Relaxed structures from a DFT study of WSi2 (I4/mmm); C11b structure, under a constant hydrostatic tension of 2 GPa, in tension along [100]

They can include metastable forms, forms that only their symmetry keeps from distorting, and reference structures, such as a clean host or a free molecule. Many lattices were held, and may come from another functional.

The crystal (WSi2), relaxed in r2SCAN with its tensile strain held at 1% and its other strains free, under a hydrostatic tension of 2 GPa:
{"group": "Immm", "cell": {"a": 3.214, "b": 3.253, "c": 7.809}, "sites": [["Si", "4i", 0, 0, 0.3351], ["W", "2a", 0, 0, 0]]}

The crystal (WSi2), relaxed in r2SCAN with its tensile strain held at 2.5% and its other strains free, under a hydrostatic tension of 2 GPa:
{"group": "Immm", "cell": {"a": 3.204, "b": 3.301, "c": 7.795}, "sites": [["Si", "4i", 0, 0, 0.3352], ["W", "2a", 0, 0, 0]]}

The crystal (WSi2), relaxed in r2SCAN with its tensile strain held at 5% and its other strains free, under a hydrostatic tension of 2 GPa:
{"group": "Immm", "cell": {"a": 3.186, "b": 3.382, "c": 7.774}, "sites": [["Si", "4i", 0, 0, 0.3354], ["W", "2a", 0, 0, 0]]}

The crystal (WSi2), relaxed in r2SCAN with its tensile strain held at 7.5% and its other strains free, under a hydrostatic tension of 2 GPa:
{"group": "Immm", "cell": {"a": 3.17, "b": 3.462, "c": 7.75}, "sites": [["Si", "4i", 0, 0, 0.3358], ["W", "2a", 0, 0, 0]]}

The crystal (WSi2), relaxed in r2SCAN with its tensile strain held at 10% and its other strains free, under a hydrostatic tension of 2 GPa:
{"group": "Immm", "cell": {"a": 3.152, "b": 3.543, "c": 7.739}, "sites": [["Si", "4i", 0, 0, 0.3362], ["W", "2a", 0, 0, 0]]}

The crystal (WSi2), relaxed in r2SCAN with its tensile strain held at 12.5% and its other strains free, under a hydrostatic tension of 2 GPa:
{"group": "Immm", "cell": {"a": 3.135, "b": 3.623, "c": 7.722}, "sites": [["Si", "4i", 0, 0, 0.3364], ["W", "2a", 0, 0, 0]]}

The crystal (WSi2), relaxed in r2SCAN with its tensile strain held at 15% and its other strains free, under a hydrostatic tension of 2 GPa:
{"group": "Immm", "cell": {"a": 3.113, "b": 3.704, "c": 7.703}, "sites": [["Si", "4i", 0, 0, 0.3369], ["W", "2a", 0, 0, 0]]}

The crystal (WSi2), relaxed in r2SCAN with its tensile strain held at 17.5% and its other strains free, under a hydrostatic tension of 2 GPa:
{"group": "Immm", "cell": {"a": 3.056, "b": 3.784, "c": 7.701}, "sites": [["Si", "4i", 0, 0, 0.3379], ["W", "2a", 0, 0, 0]]}

The crystal (WSi2), relaxed in r2SCAN with its tensile strain held at 16.25% and its other strains free, under a hydrostatic tension of 2 GPa:
{"group": "Immm", "cell": {"a": 3.092, "b": 3.744, "c": 7.699}, "sites": [["Si", "4i", 0, 0, 0.3374], ["W", "2a", 0, 0, 0]]}

The crystal (WSi2), relaxed in r2SCAN with its tensile strain held at 16.88% and its other strains free, under a hydrostatic tension of 2 GPa:
{"group": "Immm", "cell": {"a": 3.077, "b": 3.764, "c": 7.699}, "sites": [["Si", "4i", 0, 0, 0.3376], ["W", "2a", 0, 0, 0]]}

The crystal (WSi2), relaxed in r2SCAN with its tensile strain held at 15.64% and its other strains free, under a hydrostatic tension of 2 GPa:
{"group": "Immm", "cell": {"a": 3.102, "b": 3.724, "c": 7.701}, "sites": [["Si", "4i", 0, 0, 0.3372], ["W", "2a", 0, 0, 0]]}

The crystal (WSi2), relaxed in PBEsol with its tensile strain held at 1% and its other strains free, under a hydrostatic tension of 2 GPa:
{"group": "Immm", "cell": {"a": 3.206, "b": 3.246, "c": 7.826}, "sites": [["Si", "4i", 0, 0, 0.3348], ["W", "2a", 0, 0, 0]]}

The crystal (WSi2), relaxed in PBEsol with its tensile strain held at 2.5% and its other strains free, under a hydrostatic tension of 2 GPa:
{"group": "Immm", "cell": {"a": 3.195, "b": 3.294, "c": 7.811}, "sites": [["Si", "4i", 0, 0, 0.3349], ["W", "2a", 0, 0, 0]]}

The crystal (WSi2), relaxed in PBEsol with its tensile strain held at 5% and its other strains free, under a hydrostatic tension of 2 GPa:
{"group": "Immm", "cell": {"a": 3.176, "b": 3.374, "c": 7.788}, "sites": [["Si", "4i", 0, 0, 0.3351], ["W", "2a", 0, 0, 0]]}

The crystal (WSi2), relaxed in PBEsol with its tensile strain held at 7.5% and its other strains free, under a hydrostatic tension of 2 GPa:
{"group": "Immm", "cell": {"a": 3.157, "b": 3.455, "c": 7.766}, "sites": [["Si", "4i", 0, 0, 0.3353], ["W", "2a", 0, 0, 0]]}

The crystal (WSi2), relaxed in PBEsol with its tensile strain held at 10% and its other strains free, under a hydrostatic tension of 2 GPa:
{"group": "Immm", "cell": {"a": 3.137, "b": 3.535, "c": 7.748}, "sites": [["Si", "4i", 0, 0, 0.3357], ["W", "2a", 0, 0, 0]]}

The crystal (WSi2), relaxed in PBEsol with its tensile strain held at 12.5% and its other strains free, under a hydrostatic tension of 2 GPa:
{"group": "Immm", "cell": {"a": 3.117, "b": 3.615, "c": 7.731}, "sites": [["Si", "4i", 0, 0, 0.336], ["W", "2a", 0, 0, 0]]}

The crystal (WSi2), relaxed in PBEsol with its tensile strain held at 17.5% and its other strains free, under a hydrostatic tension of 2 GPa:
{"group": "Immm", "cell": {"a": 3.008, "b": 3.776, "c": 7.722}, "sites": [["Si", "4i", 0, 0, 0.338], ["W", "2a", 0, 0, 0]]}

The crystal (WSi2), relaxed in PBEsol with its tensile strain held at 16.25% and its other strains free, under a hydrostatic tension of 2 GPa:
{"group": "Immm", "cell": {"a": 3.047, "b": 3.736, "c": 7.719}, "sites": [["Si", "4i", 0, 0, 0.3373], ["W", "2a", 0, 0, 0]]}

The crystal (WSi2), relaxed in PBEsol with its tensile strain held at 15.62% and its other strains free, under a hydrostatic tension of 2 GPa:
{"group": "Immm", "cell": {"a": 3.066, "b": 3.715, "c": 7.718}, "sites": [["Si", "4i", 0, 0, 0.337], ["W", "2a", 0, 0, 0]]}

The crystal (WSi2), relaxed in PBEsol with its tensile strain held at 14.22% and its other strains free, under a hydrostatic tension of 2 GPa:
{"group": "Immm", "cell": {"a": 3.093, "b": 3.67, "c": 7.722}, "sites": [["Si", "4i", 0, 0, 0.3365], ["W", "2a", 0, 0, 0]]}

The crystal (WSi2), relaxed in PBEsol with its tensile strain held at 15% and its other strains free, under a hydrostatic tension of 2 GPa:
{"group": "Immm", "cell": {"a": 3.078, "b": 3.696, "c": 7.72}, "sites": [["Si", "4i", 0, 0, 0.3367], ["W", "2a", 0, 0, 0]]}

The crystal (WSi2), relaxed in RPBE with its tensile strain held at 1% and its other strains free, under a hydrostatic tension of 2 GPa:
{"group": "Immm", "cell": {"a": 3.245, "b": 3.285, "c": 7.902}, "sites": [["Si", "4i", 0, 0, 0.3348], ["W", "2a", 0, 0, 0]]}

The crystal (WSi2), relaxed in RPBE with its tensile strain held at 2.5% and its other strains free, under a hydrostatic tension of 2 GPa:
{"group": "Immm", "cell": {"a": 3.234, "b": 3.333, "c": 7.887}, "sites": [["Si", "4i", 0, 0, 0.3349], ["W", "2a", 0, 0, 0]]}

The crystal (WSi2), relaxed in RPBE with its tensile strain held at 5% and its other strains free, under a hydrostatic tension of 2 GPa:
{"group": "Immm", "cell": {"a": 3.215, "b": 3.415, "c": 7.867}, "sites": [["Si", "4i", 0, 0, 0.3351], ["W", "2a", 0, 0, 0]]}

The crystal (WSi2), relaxed in RPBE with its tensile strain held at 7.5% and its other strains free, under a hydrostatic tension of 2 GPa:
{"group": "Immm", "cell": {"a": 3.198, "b": 3.496, "c": 7.843}, "sites": [["Si", "4i", 0, 0, 0.3354], ["W", "2a", 0, 0, 0]]}

The crystal (WSi2), relaxed in RPBE with its tensile strain held at 10% and its other strains free, under a hydrostatic tension of 2 GPa:
{"group": "Immm", "cell": {"a": 3.18, "b": 3.577, "c": 7.826}, "sites": [["Si", "4i", 0, 0, 0.3358], ["W", "2a", 0, 0, 0]]}

The crystal (WSi2), relaxed in RPBE with its tensile strain held at 12.5% and its other strains free, under a hydrostatic tension of 2 GPa:
{"group": "Immm", "cell": {"a": 3.162, "b": 3.659, "c": 7.808}, "sites": [["Si", "4i", 0, 0, 0.3362], ["W", "2a", 0, 0, 0]]}

The crystal (WSi2), relaxed in RPBE with its tensile strain held at 17.5% and its other strains free, under a hydrostatic tension of 2 GPa:
{"group": "Immm", "cell": {"a": 3.058, "b": 3.821, "c": 7.801}, "sites": [["Si", "4i", 0, 0, 0.3379], ["W", "2a", 0, 0, 0]]}

The crystal (WSi2), relaxed in RPBE with its tensile strain held at 16.25% and its other strains free, under a hydrostatic tension of 2 GPa:
{"group": "Immm", "cell": {"a": 3.1, "b": 3.781, "c": 7.796}, "sites": [["Si", "4i", 0, 0, 0.3372], ["W", "2a", 0, 0, 0]]}

The crystal (WSi2), relaxed in RPBE with its tensile strain held at 15% and its other strains free, under a hydrostatic tension of 2 GPa:
{"group": "Immm", "cell": {"a": 3.124, "b": 3.74, "c": 7.799}, "sites": [["Si", "4i", 0, 0, 0.3368], ["W", "2a", 0, 0, 0]]}

The crystal (WSi2), relaxed in RPBE with its tensile strain held at 13.75% and its other strains free, under a hydrostatic tension of 2 GPa:
{"group": "Immm", "cell": {"a": 3.145, "b": 3.699, "c": 7.803}, "sites": [["Si", "4i", 0, 0, 0.3364], ["W", "2a", 0, 0, 0]]}
